Relaxed surfaces of CaLa2Cu2Pb2As4 (P-3m1)

Miller indices refer to the conventional cell with roughly a = 4.2 Å, c = 17.1 Å. A slab's termination, or an adsorbate's site, needn't be the most stable one. Unless it was free, the lattice is the bulk crystal's, which may come from another functional.

A (0001) slab (4 As, 1 Ca, 2 Cu, 2 La and 2 Pb atoms), relaxed in r2SCAN:
11
Lattice="4.1706 0 0 -2.0853 3.6118 0 0 0 30.9479" pbc="T T F"
Pb 0 2.408 7.845
As 2.085 1.204 9.333
La 0 0 11.374
Cu 2.085 1.204 13.314
As 0 2.408 13.467
Ca 0 0 15.474
As 2.085 1.204 17.481
Cu 0 2.408 17.634
La 0 0 19.574
As 0 2.408 21.615
Pb 2.085 1.204 23.103
